Relaxed structures from a DFT study of Bi on Zn's site in Zn2SnO4 (P4122)

They can include metastable forms and reference structures, such as a clean host or a free molecule. Learned potentials proposed many of the starting structures, and made any amorphous part.

A periodic cell (BiO64Sn16Zn31, charge +3), relaxed in HSE06:
112
Lattice="6.133 6.133 -8.6148 6.133 -6.133 -8.6148 -6.133 6.133 -8.6148" pbc="T T T"
Zn 4.629 6.062 -23.721
O 6.059 4.58 -23.626
O 4.545 3.202 -21.635
O 4.582 6.059 -21.603
Zn 6.06 4.625 -21.506
O 7.715 3.218 -21.437
Zn 4.546 7.683 -20.451
O 2.932 4.551 -19.473
Sn 7.566 3.059 -19.367
O 6.207 4.563 -19.434
O 2.931 1.589 -19.338
O 6.198 1.573 -19.326
O 9.062 1.587 -19.298
O 2.927 7.726 -19.288
Zn 4.561 4.594 -18.304
O 7.706 0.066 -17.283
Sn 3.082 1.433 -17.33
O 1.589 2.904 -17.322
O 7.721 2.931 -17.313
O 1.579 6.213 -17.287
O 1.592 9.06 -17.326
O 1.571 0.095 -17.241
O 4.553 0.076 -17.155
O 10.697 0.075 -17.177
Zn 6.14 1.374 -17.222
Sn 9.192 1.434 -17.242
O 4.568 6.205 -17.171
Zn 0.008 7.52 -17.232
Sn 3.073 7.575 -17.23
O 4.52 2.919 -17.105
Zn 1.548 4.6 -16.192
Zn 1.551 10.679 -16.164
O 3.169 1.549 -15.162
O 9.355 1.583 -15.175
O 3.219 7.715 -15.166
Zn 4.805 -0.038 -15.08
O -0.081 1.554 -15.121
O 6.033 1.581 -15.115
Sn 4.75 3.124 -15.077
Zn -1.37 6.151 -15.074
Zn 4.774 6.173 -15.081
O -0.058 7.707 -15.125
Sn -1.433 9.192 -15.084
O 3.2 -1.585 -14.956
O 6.069 -1.574 -15.012
O 9.337 -1.589 -14.979
O -0.063 4.508 -15.02
O 3.171 4.486 -14.963
O 6.077 4.601 -15.01
Bi 1.546 1.545 -13.993
Zn 7.683 1.567 -13.978
Zn 1.566 7.683 -14.018
O 4.586 -2.959 -13.015
O 4.506 -0.063 -12.98
O -1.58 3.199 -13.042
O 4.476 3.168 -13.033
O -1.57 6.068 -12.984
O 4.603 6.08 -12.984
Sn 3.132 -1.535 -12.898
Zn 6.152 -1.37 -12.924
Sn 9.193 -1.432 -12.915
O 1.548 -0.093 -12.877
O 7.708 -0.059 -12.875
Sn -3.066 4.709 -12.911
Zn -0.036 4.802 -12.916
Sn 3.127 4.754 -12.918
Zn 6.176 4.78 -12.918
O 1.58 6.036 -12.88
O 7.722 -2.911 -12.833
O 1.54 3.183 -12.839
O 7.717 3.221 -12.833
Zn -1.546 7.691 -11.87
Zn 4.6 1.547 -11.808
O 2.91 -1.566 -10.863
O 2.917 4.524 -10.89
O -3.201 4.56 -10.857
Sn 7.573 -3.053 -10.785
O 6.2 -1.568 -10.829
Zn 7.522 0.008 -10.767
O 0.099 1.572 -10.763
Sn 7.575 3.073 -10.769
O 0.077 4.556 -10.836
O 6.204 4.567 -10.829
Zn 1.374 6.142 -10.773
O 6.221 -4.561 -10.742
O 2.902 1.59 -10.678
O 6.213 1.578 -10.714
Sn 1.433 3.085 -10.662
Zn 1.368 -0.029 -10.648
Zn 4.595 -1.54 -9.691
Zn -1.564 4.57 -9.689
Zn 4.596 4.562 -9.691
Zn 6.106 -4.764 -8.732
O 1.589 2.928 -8.656
O 1.573 0.087 -8.64
O 4.567 0.066 -8.558
Zn -0.004 1.387 -8.591
Sn 3.082 1.437 -8.6
O 4.569 -3.224 -8.521
O -1.571 2.93 -8.527
O 4.551 2.932 -8.527
Zn 1.554 -1.54 -7.541
Zn 1.559 4.587 -7.513
O 3.224 1.585 -6.551
Sn 4.599 -3.001 -6.487
O -0.054 1.586 -6.513
Sn -1.425 3.063 -6.472
O 3.176 -1.546 -6.368
Zn 1.572 1.571 -5.383
O 1.59 -0.053 -4.254
Zn -1.538 1.554 -3.225
Zn 1.389 -0.004 -2.175

A periodic cell (BiO64Sn16Zn31, charge +2, net moment 1 μB), relaxed in HSE06:
112
Lattice="6.133 6.133 -8.6148 6.133 -6.133 -8.6148 -6.133 6.133 -8.6148" pbc="T T T"
Zn 4.64 6.074 -23.72
O 6.059 4.575 -23.632
O 4.545 3.202 -21.635
O 4.575 6.058 -21.597
Zn 6.072 4.634 -21.506
O 7.721 3.189 -21.431
Zn 4.555 7.686 -20.453
O 2.932 4.551 -19.474
Sn 7.566 3.055 -19.367
O 6.204 4.553 -19.424
O 2.932 1.59 -19.335
O 6.198 1.571 -19.329
O 9.062 1.582 -19.296
O 2.929 7.724 -19.289
Zn 4.567 4.589 -18.303
O 7.705 0.065 -17.28
Sn 3.099 1.436 -17.319
O 1.599 2.91 -17.323
O 7.716 2.929 -17.314
O 1.577 6.211 -17.284
O 1.591 9.062 -17.325
O 1.583 0.094 -17.248
O 4.569 0.071 -17.178
O 10.688 0.071 -17.186
Zn 6.144 1.376 -17.224
Sn 9.189 1.432 -17.243
O 4.565 6.208 -17.175
Zn 0.006 7.519 -17.232
Sn 3.07 7.575 -17.231
O 4.547 2.932 -17.13
Zn 1.551 4.595 -16.182
Zn 1.554 10.688 -16.162
O 3.264 1.548 -15.215
O -0.158 1.55 -15.183
O 9.327 1.589 -15.18
O 3.216 7.714 -15.169
Zn 4.798 -0.024 -15.084
O 6.056 1.583 -15.121
Sn 4.744 3.11 -15.086
Zn -1.37 6.145 -15.078
Zn 4.764 6.162 -15.08
O -0.062 7.706 -15.127
Sn -1.432 9.194 -15.084
O 3.198 -1.591 -14.955
O 6.064 -1.573 -15.013
O 9.336 -1.589 -14.978
O -0.071 4.517 -15.027
O 3.179 4.499 -14.965
O 6.074 4.596 -15.015
Bi 1.546 1.543 -13.991
Zn 7.684 1.565 -13.984
Zn 1.564 7.684 -14.013
O 4.584 -2.96 -13.015
O 4.513 -0.071 -12.972
O -1.588 3.198 -13.041
O 4.492 3.177 -13.031
O -1.571 6.065 -12.984
O 4.596 6.076 -12.981
Sn 3.119 -1.533 -12.891
Zn 6.145 -1.37 -12.921
Sn 9.194 -1.432 -12.915
O 7.707 -0.062 -12.872
Sn -3.067 4.704 -12.913
Sn 3.111 4.747 -12.91
Zn -0.024 4.799 -12.913
Zn 6.164 4.767 -12.919
O 1.583 6.06 -12.875
O 7.722 -2.916 -12.832
O 1.546 -0.172 -12.812
O 7.715 3.218 -12.831
O 1.541 3.277 -12.784
Zn -1.543 7.689 -11.866
Zn 4.594 1.55 -11.817
O 2.932 4.549 -10.866
O -3.203 4.555 -10.858
Sn 7.573 -3.053 -10.779
O 2.923 -1.592 -10.849
O 6.203 -1.568 -10.824
Zn 7.521 0.006 -10.767
O 0.096 1.583 -10.752
Sn 7.575 3.07 -10.768
O 0.071 4.572 -10.815
O 6.207 4.565 -10.825
Zn 1.377 6.145 -10.771
O 6.22 -4.56 -10.733
Zn 1.368 -0.027 -10.673
O 2.907 1.6 -10.677
O 6.211 1.576 -10.716
Sn 1.435 3.101 -10.678
Zn 4.589 -1.546 -9.69
Zn -1.562 4.573 -9.69
Zn 4.591 4.568 -9.692
Zn 6.108 -4.764 -8.709
O 1.573 0.086 -8.65
O 1.589 2.93 -8.662
O 4.565 0.07 -8.561
Zn -0.005 1.389 -8.601
Sn 3.08 1.438 -8.605
O 4.544 -3.211 -8.532
O -1.577 2.93 -8.525
O 4.551 2.931 -8.525
Zn 1.55 -1.544 -7.546
Zn 1.555 4.589 -7.517
O 3.218 1.588 -6.552
Sn 4.605 -3.014 -6.49
O -0.059 1.583 -6.514
Sn -1.429 3.063 -6.471
O 3.176 -1.549 -6.369
Zn 1.566 1.566 -5.384
O 1.586 -0.058 -4.254
Zn -1.543 1.55 -3.221
Zn 1.391 -0.005 -2.166

A periodic cell (BiO64Sn16Zn31, charge +1), relaxed in HSE06:
112
Lattice="6.133 6.133 -8.6148 6.133 -6.133 -8.6148 -6.133 6.133 -8.6148" pbc="T T T"
Zn 4.645 6.093 -23.726
O 6.059 4.576 -23.641
O 4.548 3.207 -21.637
O 4.568 6.068 -21.594
Zn 6.087 4.661 -21.51
O 7.727 3.173 -21.436
Zn 4.563 7.697 -20.456
O 2.928 4.558 -19.477
Sn 7.565 3.062 -19.375
O 6.199 4.553 -19.42
O 2.931 1.593 -19.338
O 6.198 1.577 -19.34
O 9.058 1.583 -19.302
O 2.93 7.727 -19.291
Zn 4.573 4.593 -18.31
O 1.595 0.097 -17.255
O 7.704 0.069 -17.288
Sn 3.121 1.443 -17.319
Sn 9.187 1.439 -17.251
O 1.61 2.918 -17.322
O 7.709 2.933 -17.324
O 1.576 6.213 -17.283
O 1.59 9.069 -17.326
O 4.588 0.069 -17.211
O 10.674 0.068 -17.205
Zn 6.15 1.384 -17.232
O 4.573 2.952 -17.16
O 4.563 6.214 -17.179
Sn 3.069 7.58 -17.233
Zn 1.554 4.594 -16.174
Zn 1.558 10.701 -16.162
O 3.357 1.544 -15.265
O -0.231 1.551 -15.232
O 9.295 1.599 -15.191
O 3.218 7.719 -15.174
Zn 4.798 -0.001 -15.093
O 6.088 1.595 -15.132
Sn 4.748 3.106 -15.101
Zn -1.367 6.144 -15.083
Zn 4.76 6.163 -15.081
O -0.065 7.711 -15.133
Sn -1.433 9.202 -15.086
O 3.196 -1.589 -14.959
O 6.061 -1.562 -15.016
O 9.334 -1.579 -14.98
O -0.077 4.523 -15.037
O 3.186 4.509 -14.971
O 6.075 4.602 -15.024
Bi 1.556 1.557 -14.008
Zn 7.688 1.568 -13.991
Zn 1.564 7.692 -14.014
O 4.585 -2.951 -13.014
O 4.521 -0.068 -12.967
O -1.596 3.201 -13.046
O 4.514 3.192 -13.033
O -1.569 6.066 -12.989
O 4.592 6.079 -12.983
Sn 3.106 -1.519 -12.889
Zn 6.138 -1.363 -12.919
Sn 9.197 -1.427 -12.918
O 7.706 -0.059 -12.87
Sn 3.098 4.745 -12.906
Zn -0.009 4.795 -12.913
Zn 6.155 4.762 -12.921
O 1.587 6.087 -12.879
O 7.721 -2.913 -12.832
O 1.548 -0.207 -12.775
O 7.713 3.22 -12.832
O 1.542 3.343 -12.744
Zn -1.54 7.691 -11.868
Zn 4.589 1.561 -11.829
O -3.204 4.558 -10.864
O 2.945 4.575 -10.85
Sn 7.574 -3.052 -10.773
O 2.937 -1.605 -10.843
O 6.208 -1.564 -10.821
Zn 7.52 0.01 -10.769
Sn 7.576 3.074 -10.771
O 0.065 4.589 -10.799
O 6.212 4.569 -10.824
Zn 1.377 6.155 -10.78
O 6.217 -4.555 -10.725
Zn 1.371 -0.017 -10.705
O 0.091 1.599 -10.744
O 2.916 1.614 -10.675
O 6.21 1.582 -10.72
Sn 1.439 3.121 -10.691
Zn 4.584 -1.543 -9.696
Zn -1.56 4.577 -9.696
Zn 4.587 4.577 -9.699
Zn 6.107 -4.764 -8.685
O 1.574 0.089 -8.663
O 1.589 2.941 -8.666
O 4.518 -3.188 -8.552
O 4.564 0.079 -8.565
Zn -0.005 1.394 -8.614
Sn 3.077 1.447 -8.611
Zn 6.138 1.392 -8.621
O -1.58 2.935 -8.527
O 4.555 2.936 -8.528
Zn 1.549 -1.544 -7.558
Zn 1.553 4.602 -7.524
O 3.214 1.596 -6.556
Sn 4.599 -3.02 -6.504
O -0.061 1.591 -6.518
Sn -1.432 3.073 -6.47
O 3.173 -1.542 -6.373
Zn 1.563 1.569 -5.386
Sn 3.066 -1.427 -4.305
O 1.584 -0.054 -4.256
Zn -1.549 1.554 -3.219
Zn 1.391 0.002 -2.163

A periodic cell (BiO64Sn16Zn31, charge +3), relaxed in DD-RSH-CAM:
112
Lattice="6.133 6.133 -8.6148 6.133 -6.133 -8.6148 -6.133 6.133 -8.6148" pbc="T T T"
O 6.042 4.572 -23.628
O 4.537 3.201 -21.644
O 4.572 6.042 -21.6
Zn 6.055 4.617 -21.507
O 7.72 3.226 -21.428
Zn 4.55 7.678 -20.45
O 2.932 4.544 -19.484
Sn 7.576 3.06 -19.37
O 6.225 4.556 -19.435
O 2.927 1.596 -19.324
O 6.217 1.579 -19.328
O 9.064 1.597 -19.286
O 2.931 7.732 -19.278
Zn 4.566 4.601 -18.307
O 7.712 0.083 -17.281
Sn 3.075 1.444 -17.326
O 1.594 2.905 -17.335
O 7.731 2.932 -17.324
O 1.585 6.226 -17.283
O 1.6 9.063 -17.335
O 1.575 0.113 -17.237
O 4.543 0.096 -17.153
O 10.69 0.091 -17.177
Zn 6.14 1.385 -17.223
Sn 9.194 1.442 -17.241
O 4.561 6.222 -17.175
Zn 0.011 7.531 -17.232
Sn 3.072 7.585 -17.231
O 4.509 2.914 -17.089
Zn 1.544 4.605 -16.19
Zn 1.545 10.683 -16.164
O 3.142 1.567 -15.157
O 9.362 1.588 -15.185
O 3.217 7.724 -15.176
Zn 10.75 -0.078 -15.105
Zn 4.801 -0.046 -15.081
O -0.085 1.563 -15.102
O 6.013 1.584 -15.113
Sn 4.743 3.126 -15.076
Zn -1.387 6.155 -15.073
Zn 4.766 6.175 -15.083
O -0.077 7.715 -15.123
Sn -1.442 9.194 -15.082
O 9.335 -1.597 -14.968
O -0.081 4.505 -15.019
O 3.177 4.483 -14.952
O 6.063 4.596 -15.011
O 3.203 -1.591 -14.945
Bi 1.535 1.541 -13.998
Zn 7.679 1.559 -13.976
Zn 1.558 7.678 -14.021
O -1.589 3.203 -13.051
O 4.578 -2.959 -13.029
O 4.502 -0.08 -12.98
O 4.478 3.172 -13.044
O -1.585 6.055 -12.983
O 4.596 6.063 -12.985
Sn 3.133 -1.543 -12.9
Zn 6.155 -1.387 -12.924
Sn 9.194 -1.442 -12.917
O 1.563 -0.089 -12.899
O 7.715 -0.077 -12.875
Sn -3.071 4.699 -12.906
Sn 3.126 4.744 -12.919
Zn -0.045 4.799 -12.917
Zn 6.177 4.77 -12.916
O 1.584 6.015 -12.882
O 7.729 -2.912 -12.823
O 1.561 3.153 -12.841
O 7.725 3.218 -12.822
Zn -1.545 7.687 -11.866
Zn 4.606 1.543 -11.808
O 2.908 -1.568 -10.877
O 2.914 4.51 -10.907
O -3.202 4.553 -10.864
Sn 7.581 -3.049 -10.786
O 6.217 -1.572 -10.826
Zn 7.533 0.01 -10.766
O 0.116 1.574 -10.764
Sn 7.585 3.071 -10.768
O 0.096 4.546 -10.841
O 6.223 4.561 -10.825
Zn 1.385 6.14 -10.772
O 6.238 -4.553 -10.747
O 2.904 1.594 -10.663
O 6.228 1.584 -10.716
Sn 1.442 3.077 -10.671
Zn 1.379 -0.031 -10.64
Zn 4.603 -1.532 -9.691
Zn -1.558 4.577 -9.69
Zn 4.603 4.566 -9.69
Zn 6.103 -4.754 -8.743
O 1.595 2.926 -8.673
O 1.581 0.104 -8.636
O 4.561 0.083 -8.558
Zn -0.003 1.399 -8.587
Sn 3.085 1.447 -8.597
O 4.566 -3.225 -8.505
O -1.58 2.931 -8.519
O 4.544 2.932 -8.515
Zn 1.551 -1.531 -7.537
Zn 1.554 4.588 -7.516
O 3.222 1.596 -6.56
Sn 4.594 -3.001 -6.481
O -0.071 1.592 -6.511
Sn -1.435 3.06 -6.476
O 3.177 -1.555 -6.354
O -0.079 4.546 -6.398
Zn 1.565 1.565 -5.384
O 1.594 -0.07 -4.256
Zn -1.531 1.55 -3.23
Zn 1.4 -0.003 -2.179

A periodic cell (BiO64Sn16Zn31, charge +2, net moment 1 μB), relaxed in DD-RSH-CAM:
112
Lattice="6.133 6.133 -8.6148 6.133 -6.133 -8.6148 -6.133 6.133 -8.6148" pbc="T T T"
Zn 4.632 6.074 -23.719
O 6.042 4.568 -23.633
O 4.54 3.202 -21.645
O 4.568 6.042 -21.596
Zn 6.072 4.628 -21.506
O 7.728 3.193 -21.422
Zn 4.558 7.68 -20.451
O 2.932 4.543 -19.485
Sn 7.577 3.056 -19.368
O 6.221 4.547 -19.424
O 2.932 1.596 -19.322
O 6.216 1.577 -19.33
O 9.062 1.589 -19.285
O 2.93 7.731 -19.279
Zn 4.573 4.594 -18.303
O 7.711 0.082 -17.279
Sn 3.095 1.447 -17.316
O 1.605 2.911 -17.333
O 7.723 2.929 -17.325
O 1.583 6.227 -17.283
O 1.598 9.063 -17.335
O 1.587 0.111 -17.246
O 4.56 0.09 -17.177
O 10.681 0.088 -17.186
Zn 6.143 1.388 -17.225
Sn 9.189 1.443 -17.242
O 4.559 6.225 -17.176
Zn 0.007 7.531 -17.232
Sn 3.07 7.585 -17.231
O 4.536 2.93 -17.114
Zn 1.545 4.602 -16.181
Zn 1.547 10.69 -16.164
O -0.162 1.56 -15.172
O 3.244 1.561 -15.212
O 9.331 1.595 -15.19
O 3.216 7.723 -15.18
Zn 4.784 -0.024 -15.083
O 6.036 1.589 -15.119
Sn 4.734 3.111 -15.082
Zn -1.385 6.147 -15.077
Zn 4.756 6.164 -15.08
O -0.08 7.713 -15.126
Sn -1.443 9.194 -15.083
O 9.336 -1.595 -14.968
O -0.089 4.513 -15.03
O 3.181 4.495 -14.957
O 6.058 4.59 -15.016
O 3.197 -1.597 -14.944
Bi 1.541 1.541 -13.987
Zn 7.679 1.558 -13.985
Zn 1.557 7.678 -14.013
O -1.596 3.197 -13.052
O 4.576 -2.959 -13.025
O 4.509 -0.089 -12.971
O 4.489 3.178 -13.04
O -1.577 6.047 -12.982
O 4.588 6.058 -12.98
Sn 3.119 -1.541 -12.891
Zn 6.147 -1.384 -12.921
Sn 9.195 -1.442 -12.916
O 7.713 -0.08 -12.874
Sn -3.067 4.695 -12.913
Sn 3.11 4.733 -12.913
Zn -0.024 4.784 -12.915
Zn 6.166 4.759 -12.918
O 1.589 6.039 -12.877
O 7.731 -2.917 -12.822
O 1.557 -0.172 -12.822
O 7.723 3.217 -12.819
O 1.553 3.255 -12.789
Zn -1.539 7.683 -11.865
Zn 4.601 1.544 -11.817
O 2.923 -1.597 -10.862
O -3.202 4.548 -10.869
O 2.929 4.536 -10.882
Sn 7.584 -3.055 -10.779
O 6.222 -1.575 -10.823
Zn 7.533 0.006 -10.767
O 0.111 1.586 -10.752
Sn 7.585 3.069 -10.768
O 0.09 4.562 -10.816
O 6.226 4.559 -10.823
Zn 1.389 6.144 -10.771
O 6.236 -4.554 -10.734
Zn 1.38 -0.027 -10.672
O 2.91 1.605 -10.664
O 6.228 1.582 -10.717
Sn 1.445 3.094 -10.686
Zn 4.595 -1.54 -9.691
Zn -1.554 4.58 -9.691
Zn 4.596 4.574 -9.693
Zn 6.107 -4.752 -8.71
O 1.595 2.931 -8.678
O 1.579 0.103 -8.649
O 4.559 0.087 -8.563
Zn -0.004 1.4 -8.598
Sn 3.08 1.449 -8.604
O 4.538 -3.211 -8.519
O -1.585 2.932 -8.514
O 4.543 2.932 -8.514
Zn 1.545 -1.536 -7.545
Zn 1.549 4.593 -7.518
O 3.217 1.596 -6.562
Sn 4.595 -3.013 -6.489
O -0.076 1.59 -6.513
Sn -1.439 3.063 -6.471
O 3.176 -1.557 -6.358
O -0.087 4.554 -6.4
Zn 1.56 1.56 -5.384
O 1.593 -0.075 -4.254
Zn -1.536 1.545 -3.223
Zn 1.402 -0.004 -2.168

A periodic cell (BiO64Sn16Zn31, charge +1), relaxed in DD-RSH-CAM:
112
Lattice="6.133 6.133 -8.6148 6.133 -6.133 -8.6148 -6.133 6.133 -8.6148" pbc="T T T"
Zn 4.638 6.095 -23.726
O 6.041 4.569 -23.642
O 4.542 3.209 -21.649
O 4.561 6.048 -21.591
Zn 6.089 4.652 -21.509
O 7.734 3.172 -21.423
Zn 4.566 7.69 -20.455
O 2.93 4.55 -19.488
Sn 7.577 3.06 -19.376
O 6.217 4.545 -19.419
O 2.934 1.601 -19.323
O 6.217 1.582 -19.342
O 9.059 1.59 -19.29
O 2.93 7.737 -19.28
Zn 4.58 4.599 -18.308
O 1.6 0.116 -17.254
O 7.709 0.088 -17.285
Sn 3.119 1.454 -17.31
O 1.619 2.922 -17.335
O 7.715 2.933 -17.335
O 1.584 6.234 -17.283
O 1.598 9.069 -17.338
O 4.581 0.088 -17.212
O 10.668 0.089 -17.205
Zn 6.149 1.398 -17.233
Sn 9.185 1.45 -17.249
O 4.558 6.235 -17.181
Sn 3.071 7.591 -17.232
O 4.564 2.952 -17.148
Zn 1.549 4.603 -16.176
Zn 1.551 10.705 -16.165
O 3.344 1.557 -15.267
O -0.239 1.559 -15.225
O 9.294 1.607 -15.201
O 3.216 7.728 -15.184
Zn 4.784 -0.001 -15.093
O 6.069 1.599 -15.13
Sn 4.735 3.102 -15.101
Zn -1.382 6.144 -15.083
Zn 4.749 6.162 -15.08
O -0.083 7.717 -15.131
Sn -1.443 9.202 -15.085
O 6.043 -1.569 -15.02
O 9.336 -1.586 -14.97
O -0.094 4.519 -15.038
O 3.186 4.504 -14.96
O 6.056 4.592 -15.026
O 3.197 -1.597 -14.949
Bi 1.539 1.542 -14.011
Zn 7.681 1.562 -13.992
Zn 1.557 7.685 -14.011
O -1.603 3.201 -13.056
O 4.572 -2.949 -13.027
O 4.517 -0.087 -12.967
O 4.505 3.193 -13.045
O -1.575 6.048 -12.986
O 4.584 6.061 -12.98
Sn 3.101 -1.525 -12.89
Zn 6.139 -1.378 -12.92
Sn 9.195 -1.438 -12.917
O 7.712 -0.078 -12.873
Sn 3.096 4.735 -12.906
Zn -0.008 4.782 -12.914
Zn 6.154 4.752 -12.922
O 1.593 6.067 -12.879
O 7.73 -2.916 -12.821
O 1.556 -0.219 -12.781
O 7.722 3.221 -12.82
O 1.556 3.332 -12.739
Zn -1.534 7.686 -11.868
Zn 4.599 1.554 -11.83
O 2.937 -1.615 -10.854
O -3.202 4.55 -10.876
O 2.946 4.566 -10.861
Sn 7.585 -3.051 -10.775
O 6.225 -1.57 -10.82
Zn 7.533 0.01 -10.77
Sn 7.586 3.076 -10.771
O 0.084 4.582 -10.799
O 6.23 4.565 -10.821
Zn 1.391 6.153 -10.777
O 6.234 -4.548 -10.725
Zn 1.381 -0.019 -10.706
O 0.11 1.605 -10.746
O 2.918 1.623 -10.667
O 6.229 1.589 -10.72
Sn 1.45 3.12 -10.697
Zn 4.588 -1.538 -9.695
Zn -1.551 4.586 -9.696
Zn 4.593 4.584 -9.696
Zn 6.106 -4.75 -8.683
O 1.58 0.108 -8.664
O 1.597 2.94 -8.683
O 4.558 0.097 -8.567
Zn -0.003 1.409 -8.612
Zn 6.137 1.405 -8.62
Sn 3.077 1.457 -8.613
O 4.508 -3.188 -8.539
O -1.588 2.937 -8.514
O 4.545 2.936 -8.515
Zn 1.543 -1.536 -7.558
Zn 1.547 4.605 -7.526
O 3.213 1.603 -6.568
Sn 4.596 -3.025 -6.502
O -0.08 1.596 -6.517
Sn -1.443 3.073 -6.47
O 3.175 -1.555 -6.364
Zn 1.556 1.562 -5.387
Sn 3.066 -1.437 -4.306
O 1.589 -0.074 -4.258
Zn -1.542 1.55 -3.221
Zn 1.404 0.004 -2.164
